Relaxed structures from a DFT study of these cases:
- MoCl5 adsorbed on a full inhibitor layer of ethanethiol (bound by EtSH + OH* → C2H5S* + H2O; 4.5 per nm²) on amorphous Al2O3 with 7.2 OH per nm²
- the reaction [C2H5S]* + MoCl5 → Cl* + [C2H5S]MoCl4 at a full inhibitor layer of ethanethiol (bound by EtSH + OH* → C2H5S* + H2O; 4.5 per nm²) on amorphous Al2O3 with 7.2 OH per nm²
- the reaction O-H* + MoCl5 → O-MoCl4* + HCl at a full inhibitor layer of ethanethiol (bound by EtSH + OH* → C2H5S* + H2O; 4.5 per nm²) on amorphous Al2O3 with 7.2 OH per nm²
- the reaction MoCl5 → MoCl4* + Cl* at a full inhibitor layer of ethanethiol (bound by EtSH + OH* → C2H5S* + H2O; 4.5 per nm²) on amorphous Al2O3 with 7.2 OH per nm²
- MoCl5 adsorbed on a full inhibitor layer of ethanethiol (bound by EtSH + OH* → C2H5S* + H2O; 4.5 per nm²), less one molecule per cell, on amorphous Al2O3 with 7.2 OH per nm²
- the reaction O-H* + MoCl5 → O-MoCl4* + HCl at a full inhibitor layer of ethanethiol (bound by EtSH + OH* → C2H5S* + H2O; 4.5 per nm²), less one molecule per cell, on amorphous Al2O3 with 7.2 OH per nm²
- the reaction [C2H5S]* + MoCl5 → Cl* + [C2H5S]MoCl4 at a full inhibitor layer of ethanethiol (bound by EtSH + OH* → C2H5S* + H2O; 4.5 per nm²), less one molecule per cell, on amorphous Al2O3 with 7.2 OH per nm²

They can include metastable forms and reference structures, such as a clean host or a free molecule. Learned potentials proposed many of the starting structures, and made any amorphous part.

A slab (Al36C10Cl5H34MoO56S5, net moment 1 μB), relaxed in r2SCAN+rVV10 with the first 52 atoms held:
147
Lattice="10.3634 0 0 -0.0736 10.699 0 0 0 30" pbc="T T F"
H 0.559 4.656 6
H 9.607 0.713 6.199
H 5.632 10.403 6.731
O 0.467 5.129 6.829
O 9.748 10.666 6.761
H 9.216 6.821 7.071
O 5.081 10.394 7.52
H 5.85 3.325 7.611
H 1.074 0.032 7.696
O 8.667 6.339 7.703
O 9.895 2.857 7.856
O 7.309 9.059 7.923
O 7.394 1.112 8.008
O 5.21 2.731 8.013
O 2.407 3.369 8.13
Al 9.449 4.684 8.081
Al 1.776 5.05 8.104
O 2.843 6.349 8.106
Al 8.641 10.293 8.097
O 1.708 0.529 8.281
Al 1.059 2.227 8.485
Al 5.694 1.061 8.626
O 7.882 4.029 8.639
O 9.609 8.793 8.656
Al 8.473 2.212 8.85
Al 5.698 9.097 8.78
Al 8.071 7.672 8.858
O 3.776 9.044 9.201
Al 3.864 3.176 9.336
O 0.419 4.942 9.326
O 9.387 0.712 9.424
Al 3.141 7.388 9.432
O 4.031 1.361 9.509
O 6.329 7.542 9.528
Al 2.936 10.63 9.5
O 5.972 10.427 9.972
Al 6.879 4.149 10.114
O 0.801 2.328 10.245
O 5.134 4.168 10.174
Al 10.305 8.272 10.16
O 1.593 7.613 10.329
O 9.011 7.104 10.36
O 7.605 2.534 10.503
O 2.728 4.054 10.619
Al 0.226 0.58 10.739
O 4.096 6.629 10.674
Al 0.954 4.024 10.781
O 1.936 10.629 10.955
O 7.274 5.504 11.122
Al 5.875 6.843 11.183
O 9.971 9.604 11.252
Al 4.009 4.947 11.604
Al 8.889 5.902 11.676
Al 5.887 10.141 11.653
O 10.029 4.501 11.92
Al 8.06 1.866 12.08
Al 1.999 7.257 12.066
O 6.422 8.498 12.15
O 9.752 1.286 12.251
O 6.855 0.668 12.547
O 2.454 5.643 12.567
O 5.255 5.944 12.634
O 4.443 10.557 12.647
O 4.537 3.573 12.729
O 0.335 7.454 12.716
Al 2.591 10.402 12.677
Al 10.069 9.111 12.901
O 2.833 8.527 12.997
O 7.724 3.218 13.162
O 2.347 1.404 13.347
O 8.591 5.938 13.423
O 0.921 10.166 13.521
Al 0.446 1.157 13.74
Al 6.059 3.49 13.724
Al 3.539 2.603 13.822
Al 9.401 4.315 13.808
O 8.787 8.536 13.945
Al 7.013 8.567 13.907
Al 5.614 0.428 14.032
O 0.238 2.884 14.323
Al 2.155 5.321 14.3
Al 5.174 6.2 14.351
Al 9.775 6.937 14.362
O 5.175 2.052 14.496
H 1.174 3.248 14.595
O 0.426 5.462 14.567
O 2.587 3.715 14.747
O 5.834 7.697 14.775
Al 3.018 8.206 14.759
O 6.866 10.174 14.767
O 3.438 6.467 14.901
O 6.057 4.767 14.981
O 9.596 0.801 15.087
O 8.624 3.906 15.433
H 2.642 1.161 15.723
S 4.078 9.964 15.724
S 0.944 8.266 15.787
Al 9.418 2.412 15.933
Al 8.149 10.682 15.886
Al 7.333 4.715 16.31
Cl 8.323 6.696 16.328
C 2.942 0.428 16.47
O 7.808 1.637 16.556
H 1.981 10.546 16.722
H 3.329 4.75 17.073
H 1.622 6.339 17.098
H 6.307 8.735 17.077
C 1.173 7.304 17.337
H 4.557 1.504 17.418
H 7.602 1.667 17.51
C 3.571 1.109 17.667
S 0.384 2.926 17.656
H 0.164 7.127 17.707
S 8.522 9.521 17.707
S 5.433 4.211 17.877
H 4.072 6.171 17.851
H 2.943 1.95 17.967
O 7.967 4.286 18.017
C 3.855 5.107 17.965
H 2.982 8.343 17.973
C 6.844 8.82 18.023
H 8.917 3.976 18.103
H 1.043 0.706 18.315
C 1.984 8.096 18.345
H 7.037 7.811 18.375
H 3.677 0.423 18.507
H 1.471 9.026 18.597
H 9.734 1.016 18.744
H 5.85 10.611 18.72
C 0.369 1.442 18.752
H 2.049 5.16 19.118
C 6.052 9.594 19.051
C 3.073 4.799 19.225
H 5.095 9.094 19.227
H 2.099 7.521 19.265
H 3.02 3.726 19.394
Cl 7.568 1.954 19.722
Mo 6.874 4.232 19.753
H 6.584 9.652 20.001
H 3.53 5.263 20.097
C 0.785 1.789 20.166
H 1.816 2.14 20.216
Cl 6.09 6.367 20.233
H 0.136 2.558 20.585
Cl 8.855 4.938 20.699
H 0.703 0.897 20.792
Cl 5.447 3.422 21.336

A slab (Al36C10Cl5H34MoO56S5, net moment 1 μB), relaxed in r2SCAN+rVV10 with the first 52 atoms held:
147
Lattice="10.3634 0 0 -0.0736 10.699 0 0 0 30" pbc="T T F"
H 0.559 4.656 6
H 9.607 0.713 6.199
H 5.632 10.403 6.731
O 0.467 5.129 6.829
O 9.748 10.666 6.761
H 9.216 6.821 7.071
O 5.081 10.394 7.52
H 5.85 3.325 7.611
H 1.074 0.032 7.696
O 8.667 6.339 7.703
O 9.895 2.857 7.856
O 7.309 9.059 7.923
O 7.394 1.112 8.008
O 5.21 2.731 8.013
O 2.407 3.369 8.13
Al 9.449 4.684 8.081
Al 1.776 5.05 8.104
O 2.843 6.349 8.106
Al 8.641 10.293 8.097
O 1.708 0.529 8.281
Al 1.059 2.227 8.485
Al 5.694 1.061 8.626
O 7.882 4.029 8.639
O 9.609 8.793 8.656
Al 8.473 2.212 8.85
Al 5.698 9.097 8.78
Al 8.071 7.672 8.858
O 3.776 9.044 9.201
Al 3.864 3.176 9.336
O 0.419 4.942 9.326
O 9.387 0.712 9.424
Al 3.141 7.388 9.432
O 4.031 1.361 9.509
O 6.329 7.542 9.528
Al 2.936 10.63 9.5
O 5.972 10.427 9.972
Al 6.879 4.149 10.114
O 0.801 2.328 10.245
O 5.134 4.168 10.174
Al 10.305 8.272 10.16
O 1.593 7.613 10.329
O 9.011 7.104 10.36
O 7.605 2.534 10.503
O 2.728 4.054 10.619
Al 0.226 0.58 10.739
O 4.096 6.629 10.674
Al 0.954 4.024 10.781
O 1.936 10.629 10.955
O 7.274 5.504 11.122
Al 5.875 6.843 11.183
O 9.971 9.604 11.252
Al 4.009 4.947 11.604
Al 5.874 10.121 11.649
Al 8.892 5.911 11.694
O 10.026 4.492 11.909
Al 8.051 1.858 12.081
Al 1.965 7.254 12.053
O 6.405 8.481 12.183
O 9.734 1.265 12.284
O 6.82 0.679 12.516
O 2.462 5.657 12.534
O 5.24 5.966 12.624
O 4.422 10.512 12.642
O 4.556 3.565 12.701
O 0.295 7.42 12.679
Al 2.554 10.399 12.704
Al 10.067 9.08 12.9
O 2.749 8.535 13.009
O 7.741 3.193 13.186
O 2.326 1.369 13.362
O 8.578 5.879 13.445
O 0.839 10.168 13.62
Al 6.065 3.45 13.714
Al 0.374 1.162 13.822
Al 3.541 2.564 13.762
Al 9.47 4.271 13.766
Al 7.055 8.522 13.918
Al 5.6 0.411 13.993
O 8.814 8.516 13.966
O 0.302 2.897 14.3
Al 2.18 5.343 14.256
Al 5.189 6.198 14.329
O 5.151 2.026 14.443
Al 9.735 6.898 14.437
H 1.321 3.261 14.469
O 0.461 5.459 14.5
O 2.583 3.72 14.606
O 6.859 10.145 14.691
Al 2.899 8.196 14.769
O 6.083 4.757 14.92
O 3.468 6.493 14.857
O 6.163 7.46 14.898
O 9.434 1.026 15.307
O 8.74 3.96 15.464
S 4.095 9.852 15.652
Al 8.098 0.019 15.911
Al 7.562 5.186 15.863
O 8.678 6.582 15.942
S 0.96 8.123 15.925
Al 9.781 2.667 16.11
H 8.515 7.395 16.488
H 1.079 5.849 16.771
H 2.114 10.639 16.783
Cl 6.617 1.359 16.963
H 4.754 5.816 17.042
H 3.616 0.919 17.126
S 1.412 2.828 17.13
C 3.167 10.596 17.054
C 1.363 6.815 17.189
H 2.447 6.83 17.303
S 8.593 9.257 17.478
H 4.548 4.175 17.671
O 8.887 2.749 17.794
H 6.348 8.414 17.799
C 4.957 5.161 17.891
S 6.786 5.029 18.004
H 3.136 8.757 18.193
C 3.41 9.805 18.322
H 9.961 6.917 18.433
C 7.042 8.975 18.431
C 0.675 7.046 18.517
H 4.457 9.854 18.619
H 6.607 9.948 18.65
C 1.229 2.124 18.813
H 2.02 1.379 18.906
H 0.281 1.596 18.899
H 0.867 8.04 18.92
Mo 7.617 2.807 18.989
H 3.31 5.763 19.122
H 2.803 10.204 19.136
C 4.401 5.758 19.169
H 1.044 6.304 19.23
H 4.748 6.783 19.305
H 7.752 7.235 19.519
Cl 5.394 2.488 19.635
C 7.371 8.238 19.715
H 2.379 3.639 19.827
H 0.637 3.957 19.792
C 1.391 3.177 19.89
H 4.695 5.176 20.042
Cl 8.194 0.914 20.217
H 6.471 8.139 20.327
H 8.113 8.783 20.298
Cl 8.38 4.125 20.674
H 10.223 0.022 20.772
H 1.292 2.725 20.881
Cl 0.794 10.046 21.22

A slab (Al36C10Cl4H33MoO56S5, net moment 1 μB), relaxed in r2SCAN+rVV10 with the first 52 atoms held:
145
Lattice="10.3634 0 0 -0.0736 10.699 0 0 0 30" pbc="T T F"
H 0.559 4.656 6
H 9.607 0.713 6.199
H 5.632 10.403 6.731
O 0.467 5.129 6.829
O 9.748 10.666 6.761
H 9.216 6.821 7.071
O 5.081 10.394 7.52
H 5.85 3.325 7.611
H 1.074 0.032 7.696
O 8.667 6.339 7.703
O 9.895 2.857 7.856
O 7.309 9.059 7.923
O 7.394 1.112 8.008
O 5.21 2.731 8.013
O 2.407 3.369 8.13
Al 9.449 4.684 8.081
Al 1.776 5.05 8.104
O 2.843 6.349 8.106
Al 8.641 10.293 8.097
O 1.708 0.529 8.281
Al 1.059 2.227 8.485
Al 5.694 1.061 8.626
O 7.882 4.029 8.639
O 9.609 8.793 8.656
Al 8.473 2.212 8.85
Al 5.698 9.097 8.78
Al 8.071 7.672 8.858
O 3.776 9.044 9.201
Al 3.864 3.176 9.336
O 0.419 4.942 9.326
O 9.387 0.712 9.424
Al 3.141 7.388 9.432
O 4.031 1.361 9.509
O 6.329 7.542 9.528
Al 2.936 10.63 9.5
O 5.972 10.427 9.972
Al 6.879 4.149 10.114
O 0.801 2.328 10.245
O 5.134 4.168 10.174
Al 10.305 8.272 10.16
O 1.593 7.613 10.329
O 9.011 7.104 10.36
O 7.605 2.534 10.503
O 2.728 4.054 10.619
Al 0.226 0.58 10.739
O 4.096 6.629 10.674
Al 0.954 4.024 10.781
O 1.936 10.629 10.955
O 7.274 5.504 11.122
Al 5.875 6.843 11.183
O 9.971 9.604 11.252
Al 4.009 4.947 11.604
Al 5.873 10.122 11.649
Al 8.892 5.91 11.692
O 10.026 4.491 11.909
Al 8.05 1.859 12.081
Al 1.965 7.255 12.054
O 6.407 8.483 12.18
O 9.734 1.265 12.285
O 6.818 0.681 12.515
O 2.462 5.659 12.533
O 5.241 5.966 12.624
O 4.421 10.512 12.645
O 4.558 3.565 12.7
O 0.296 7.421 12.68
Al 2.554 10.398 12.703
Al 10.066 9.08 12.901
O 2.75 8.536 13.012
O 7.741 3.193 13.186
O 2.328 1.366 13.366
O 8.578 5.879 13.442
O 0.839 10.167 13.62
Al 6.065 3.452 13.715
Al 0.373 1.161 13.823
Al 3.542 2.565 13.762
Al 9.467 4.271 13.767
Al 7.053 8.525 13.916
Al 5.601 0.413 13.993
O 8.813 8.516 13.966
O 0.302 2.897 14.298
Al 2.178 5.343 14.255
Al 5.188 6.199 14.33
O 5.151 2.027 14.445
Al 9.73 6.896 14.437
H 1.318 3.261 14.465
O 0.46 5.46 14.501
O 2.584 3.722 14.602
O 6.862 10.15 14.687
Al 2.903 8.196 14.772
O 6.085 4.76 14.921
O 3.467 6.492 14.858
O 6.148 7.473 14.894
O 9.44 1.024 15.311
O 8.742 3.957 15.464
S 4.111 9.839 15.672
Al 8.1 0.02 15.909
Al 7.561 5.173 15.878
O 8.668 6.579 15.939
S 0.958 8.124 15.925
Al 9.784 2.668 16.117
H 8.5 7.391 16.484
H 1.077 5.85 16.773
H 2.108 10.653 16.754
Cl 6.631 1.371 16.959
H 4.754 5.8 17.049
C 3.156 10.602 17.044
H 3.612 0.922 17.118
S 1.425 2.832 17.121
C 1.36 6.818 17.189
H 2.445 6.832 17.306
S 8.576 9.248 17.475
H 4.553 4.163 17.689
O 8.903 2.758 17.801
H 6.321 8.436 17.799
C 4.963 5.151 17.901
S 6.791 5.02 18.014
H 3.095 8.769 18.194
C 3.368 9.818 18.323
H 9.955 6.913 18.432
C 7.02 8.993 18.428
C 0.669 7.048 18.516
H 4.407 9.867 18.645
H 6.598 9.974 18.641
C 1.253 2.157 18.817
H 2.086 1.462 18.93
H 0.333 1.581 18.91
H 0.854 8.046 18.912
Mo 7.639 2.782 19.007
H 3.319 5.772 19.128
H 2.743 10.226 19.12
C 4.409 5.754 19.177
H 1.042 6.311 19.232
H 4.769 6.775 19.313
H 7.712 7.254 19.529
Cl 5.41 2.462 19.65
H 0.572 3.99 19.737
C 7.339 8.26 19.718
H 2.323 3.737 19.819
C 1.351 3.24 19.872
H 4.697 5.168 20.05
Cl 8.271 0.92 20.205
H 6.436 8.173 20.327
H 8.081 8.809 20.299
Cl 8.363 4.12 20.698
H 1.24 2.812 20.871

A slab (Al36C10H34O56S5), relaxed in r2SCAN+rVV10 with the first 52 atoms held:
141
Lattice="10.3634 0 0 -0.0736 10.699 0 0 0 27.5" pbc="T T F"
H 0.559 4.656 6
H 9.607 0.713 6.199
H 5.632 10.403 6.731
O 0.467 5.129 6.829
O 9.748 10.666 6.761
H 9.216 6.821 7.071
O 5.081 10.394 7.52
H 5.85 3.325 7.611
H 1.074 0.032 7.696
O 8.667 6.339 7.703
O 9.895 2.857 7.856
O 7.309 9.059 7.923
O 7.394 1.112 8.008
O 5.21 2.731 8.013
O 2.407 3.369 8.13
Al 9.449 4.684 8.081
Al 1.776 5.05 8.104
O 2.843 6.349 8.106
Al 8.641 10.293 8.097
O 1.708 0.529 8.281
Al 1.059 2.227 8.485
Al 5.694 1.061 8.626
O 7.882 4.029 8.639
O 9.609 8.793 8.656
Al 8.473 2.212 8.85
Al 5.698 9.097 8.78
Al 8.071 7.672 8.858
O 3.776 9.044 9.201
Al 3.864 3.176 9.336
O 0.419 4.942 9.326
O 9.387 0.712 9.424
Al 3.141 7.388 9.432
O 4.031 1.361 9.509
O 6.329 7.542 9.528
Al 2.936 10.63 9.5
O 5.972 10.427 9.972
Al 6.879 4.149 10.114
O 0.801 2.328 10.245
O 5.134 4.168 10.174
Al 10.305 8.272 10.16
O 1.593 7.613 10.329
O 9.011 7.104 10.36
O 7.605 2.534 10.503
O 2.728 4.054 10.619
Al 0.226 0.58 10.739
O 4.096 6.629 10.674
Al 0.954 4.024 10.781
O 1.936 10.629 10.955
O 7.274 5.504 11.122
Al 5.875 6.843 11.183
O 9.971 9.604 11.252
Al 4.009 4.947 11.604
Al 8.896 5.908 11.683
Al 5.883 10.139 11.65
O 10.032 4.496 11.918
Al 8.061 1.871 12.085
Al 1.972 7.246 12.066
O 6.401 8.495 12.168
O 9.752 1.284 12.251
O 6.84 0.682 12.534
O 2.458 5.64 12.563
O 5.239 5.97 12.634
O 4.433 10.55 12.638
O 4.553 3.58 12.74
O 0.303 7.429 12.697
Al 2.581 10.396 12.684
Al 10.067 9.085 12.899
O 2.802 8.52 13.001
O 7.739 3.198 13.204
O 2.346 1.388 13.37
O 8.575 5.904 13.421
O 0.908 10.15 13.536
Al 0.438 1.148 13.747
Al 3.535 2.604 13.816
Al 6.071 3.494 13.756
Al 9.454 4.31 13.795
Al 7.01 8.55 13.909
Al 5.601 0.446 14.002
O 8.78 8.549 13.954
O 0.241 2.876 14.314
Al 2.158 5.322 14.293
Al 5.15 6.223 14.343
Al 9.692 6.914 14.44
O 5.168 2.057 14.511
O 0.438 5.477 14.544
H 1.174 3.24 14.602
O 2.584 3.717 14.731
O 6.816 10.16 14.736
Al 2.912 8.221 14.769
O 3.422 6.504 14.897
O 5.99 7.593 14.874
O 6.075 4.816 14.957
O 9.579 0.804 15.081
O 8.693 3.986 15.474
S 4.022 9.963 15.688
Al 8.129 10.664 15.817
Al 9.384 2.43 15.943
O 8.571 6.607 15.91
S 0.894 8.234 15.852
Al 7.515 5.151 16.026
H 2.826 1.283 16.104
O 7.758 1.604 16.449
H 8.423 7.394 16.494
C 2.955 0.345 16.648
H 1.912 10.548 16.699
H 4.364 3.709 16.827
H 1.423 6.114 16.918
H 7.159 1.96 17.111
H 4.979 6.158 17.212
C 1.142 7.104 17.281
H 6.101 8.661 17.363
S 8.442 9.25 17.503
H 3.08 4.592 17.642
S 0.423 2.514 17.654
C 4.111 4.243 17.744
H 0.153 7.023 17.732
H 3.137 7.777 17.824
H 4.497 1.121 17.948
C 3.539 0.602 18.022
H 9.914 4.751 17.961
C 5.066 5.392 17.987
S 6.819 4.842 18.113
C 6.699 9.187 18.109
H 6.32 10.209 18.18
C 2.145 7.665 18.269
H 2.85 1.232 18.588
H 4.146 3.536 18.574
C 10.079 3.902 18.627
H 1.82 8.639 18.638
H 3.623 10.367 18.564
H 4.851 5.887 18.936
H 9.112 3.597 19.027
H 2.234 6.989 19.123
H 1.623 4.599 19.374
H 7.012 7.475 19.388
C 6.641 8.5 19.46
C 0.652 4.283 19.759
H 5.607 8.465 19.814
H 7.238 9.035 20.199
H 0.225 5.101 20.344
H 0.818 3.436 20.426

A slab (Al36C10Cl5H34MoO56S5, net moment 1 μB), relaxed in r2SCAN+rVV10 with the first 52 atoms held:
147
Lattice="10.3634 0 0 -0.0736 10.699 0 0 0 30" pbc="T T F"
H 0.559 4.656 6
H 9.607 0.713 6.199
H 5.632 10.403 6.731
O 0.467 5.129 6.829
O 9.748 10.666 6.761
H 9.216 6.821 7.071
O 5.081 10.394 7.52
H 5.85 3.325 7.611
H 1.074 0.032 7.696
O 8.667 6.339 7.703
O 9.895 2.857 7.856
O 7.309 9.059 7.923
O 7.394 1.112 8.008
O 5.21 2.731 8.013
O 2.407 3.369 8.13
Al 9.449 4.684 8.081
Al 1.776 5.05 8.104
O 2.843 6.349 8.106
Al 8.641 10.293 8.097
O 1.708 0.529 8.281
Al 1.059 2.227 8.485
Al 5.694 1.061 8.626
O 7.882 4.029 8.639
O 9.609 8.793 8.656
Al 8.473 2.212 8.85
Al 5.698 9.097 8.78
Al 8.071 7.672 8.858
O 3.776 9.044 9.201
Al 3.864 3.176 9.336
O 0.419 4.942 9.326
O 9.387 0.712 9.424
Al 3.141 7.388 9.432
O 4.031 1.361 9.509
O 6.329 7.542 9.528
Al 2.936 10.63 9.5
O 5.972 10.427 9.972
Al 6.879 4.149 10.114
O 0.801 2.328 10.245
O 5.134 4.168 10.174
Al 10.305 8.272 10.16
O 1.593 7.613 10.329
O 9.011 7.104 10.36
O 7.605 2.534 10.503
O 2.728 4.054 10.619
Al 0.226 0.58 10.739
O 4.096 6.629 10.674
Al 0.954 4.024 10.781
O 1.936 10.629 10.955
O 7.274 5.504 11.122
Al 5.875 6.843 11.183
O 9.971 9.604 11.252
Al 4.009 4.947 11.604
Al 5.881 10.138 11.649
Al 8.895 5.907 11.683
O 10.037 4.499 11.921
Al 8.061 1.87 12.085
Al 1.978 7.246 12.067
O 9.753 1.289 12.249
O 6.397 8.492 12.162
O 6.837 0.682 12.531
O 2.46 5.64 12.569
O 5.237 5.971 12.635
O 4.431 10.548 12.637
O 4.546 3.581 12.746
O 0.307 7.431 12.697
Al 2.58 10.402 12.683
Al 10.07 9.09 12.896
O 2.802 8.524 13.003
O 7.739 3.194 13.205
O 2.348 1.394 13.376
O 8.583 5.9 13.426
O 0.907 10.159 13.529
Al 0.436 1.154 13.748
Al 3.535 2.608 13.833
Al 6.069 3.481 13.754
Al 9.474 4.311 13.795
Al 7.013 8.54 13.899
O 8.781 8.55 13.939
Al 5.599 0.441 14
O 0.249 2.88 14.321
Al 2.167 5.324 14.303
Al 5.151 6.215 14.348
Al 9.71 6.923 14.428
O 5.165 2.049 14.509
H 1.178 3.239 14.619
O 0.448 5.483 14.551
O 6.813 10.146 14.719
O 2.594 3.723 14.76
Al 2.925 8.225 14.77
O 3.427 6.509 14.903
O 6.022 7.564 14.87
O 6.079 4.804 14.952
O 9.555 0.813 15.064
O 8.7 3.992 15.471
S 4.053 9.946 15.701
S 0.888 8.287 15.808
Al 8.117 10.655 15.803
Al 9.352 2.424 15.947
O 8.59 6.634 15.897
Al 7.534 5.193 15.956
H 2.856 1.265 16.133
O 7.701 1.599 16.404
H 8.41 7.433 16.462
C 2.99 0.324 16.669
H 1.947 10.527 16.72
H 1.716 6.417 17.108
H 7.177 1.853 17.166
C 1.079 7.276 17.329
H 0.079 6.903 17.548
S 8.484 9.249 17.481
H 6.058 9.416 17.598
S 0.329 2.311 17.699
C 3.581 0.567 18.043
H 4.509 1.141 17.976
Cl 6.91 4.958 17.98
H 4.295 4.114 18.138
H 2.666 8.387 18.304
C 6.846 9.253 18.335
H 0.749 4.577 18.403
H 9.389 4.22 18.459
C 1.616 8.131 18.463
H 2.867 1.132 18.643
H 2.767 3.383 18.637
H 1.039 9.052 18.555
H 3.726 10.328 18.553
C 0.013 3.825 18.694
H 6.727 8.238 18.718
H 2.679 5.843 18.936
C 3.649 3.92 18.994
H 6.995 0.587 19.107
H 1.536 7.598 19.413
C 6.803 10.26 19.467
H 4.185 3.284 19.699
C 3.206 5.212 19.651
H 5.849 10.194 19.996
C 0.115 3.502 20.173
S 4.596 6.281 20.165
H 7.601 10.073 20.185
H 1.098 3.096 20.427
H 9.733 2.758 20.455
H 2.564 5.046 20.514
H 10.309 4.401 20.773
Cl 7.302 7.133 21.463
Cl 7.092 3.895 21.557
Mo 5.655 5.576 21.996
Cl 4.007 4.028 22.516
Cl 5.145 6.735 23.86

A slab (Al36C8ClH29O56S4), relaxed in r2SCAN+rVV10 with the first 52 atoms held:
134
Lattice="10.3634 0 0 -0.0736 10.699 0 0 0 30" pbc="T T F"
H 0.559 4.656 6
H 9.607 0.713 6.199
H 5.632 10.403 6.731
O 0.467 5.129 6.829
O 9.748 10.666 6.761
H 9.216 6.821 7.071
O 5.081 10.394 7.52
H 5.85 3.325 7.611
H 1.074 0.032 7.696
O 8.667 6.339 7.703
O 9.895 2.857 7.856
O 7.309 9.059 7.923
O 7.394 1.112 8.008
O 5.21 2.731 8.013
O 2.407 3.369 8.13
Al 9.449 4.684 8.081
Al 1.776 5.05 8.104
O 2.843 6.349 8.106
Al 8.641 10.293 8.097
O 1.708 0.529 8.281
Al 1.059 2.227 8.485
Al 5.694 1.061 8.626
O 7.882 4.029 8.639
O 9.609 8.793 8.656
Al 8.473 2.212 8.85
Al 5.698 9.097 8.78
Al 8.071 7.672 8.858
O 3.776 9.044 9.201
Al 3.864 3.176 9.336
O 0.419 4.942 9.326
O 9.387 0.712 9.424
Al 3.141 7.388 9.432
O 4.031 1.361 9.509
O 6.329 7.542 9.528
Al 2.936 10.63 9.5
O 5.972 10.427 9.972
Al 6.879 4.149 10.114
O 0.801 2.328 10.245
O 5.134 4.168 10.174
Al 10.305 8.272 10.16
O 1.593 7.613 10.329
O 9.011 7.104 10.36
O 7.605 2.534 10.503
O 2.728 4.054 10.619
Al 0.226 0.58 10.739
O 4.096 6.629 10.674
Al 0.954 4.024 10.781
O 1.936 10.629 10.955
O 7.274 5.504 11.122
Al 5.875 6.843 11.183
O 9.971 9.604 11.252
Al 4.009 4.947 11.604
Al 5.884 10.138 11.65
Al 8.895 5.907 11.685
O 10.036 4.498 11.923
Al 8.06 1.869 12.084
Al 1.98 7.248 12.067
O 9.753 1.294 12.241
O 6.4 8.488 12.16
O 6.839 0.681 12.534
O 2.46 5.64 12.569
O 5.238 5.974 12.637
O 4.43 10.549 12.631
O 4.547 3.586 12.748
O 0.312 7.432 12.705
Al 2.58 10.407 12.675
Al 10.072 9.089 12.899
O 2.806 8.53 12.997
O 7.742 3.196 13.204
O 2.345 1.403 13.357
O 8.586 5.905 13.43
O 0.909 10.164 13.527
Al 0.428 1.156 13.739
Al 3.533 2.612 13.829
Al 6.071 3.48 13.756
Al 9.461 4.307 13.799
Al 7.016 8.525 13.893
Al 5.59 0.432 14.003
O 8.787 8.548 13.954
O 0.243 2.876 14.331
Al 2.169 5.327 14.304
Al 5.154 6.21 14.352
Al 9.715 6.919 14.443
O 5.164 2.048 14.499
H 1.172 3.237 14.62
O 0.448 5.478 14.56
O 6.802 10.126 14.71
O 2.592 3.723 14.762
Al 2.932 8.235 14.763
O 3.43 6.516 14.896
O 6.031 7.556 14.878
O 9.518 0.804 15.022
O 6.082 4.799 14.957
O 8.687 3.978 15.476
S 4.059 9.963 15.708
H 2.486 1.052 15.824
S 0.916 8.302 15.826
Al 8.111 10.628 15.78
Al 9.321 2.397 15.938
O 8.604 6.609 15.919
Al 7.525 5.177 15.99
O 7.683 1.56 16.405
H 8.442 7.409 16.483
C 2.978 0.418 16.561
H 2.13 10.516 17.033
H 4.515 1.853 17.078
H 1.79 6.403 17.058
H 7.229 1.785 17.221
H 0.189 4.661 17.251
C 1.22 7.29 17.33
S 8.503 9.247 17.479
H 6.069 9.326 17.474
C 3.754 1.243 17.568
S 0.213 2.296 17.747
H 0.231 6.972 17.657
H 1.771 4.118 17.801
C 0.697 4.049 17.996
Cl 6.86 4.963 18.006
H 3.058 1.907 18.083
H 2.914 8.424 18.079
C 6.824 9.141 18.24
H 4.237 0.602 18.308
C 1.923 8.098 18.404
H 6.717 8.098 18.546
H 1.336 8.976 18.677
H 6.841 0.422 19.136
H 2.054 7.483 19.297
C 0.362 4.506 19.403
C 6.676 10.072 19.427
H 9.649 4.467 19.573
H 0.7 5.533 19.568
H 5.697 9.935 19.894
H 0.848 3.869 20.144
H 7.443 9.876 20.177
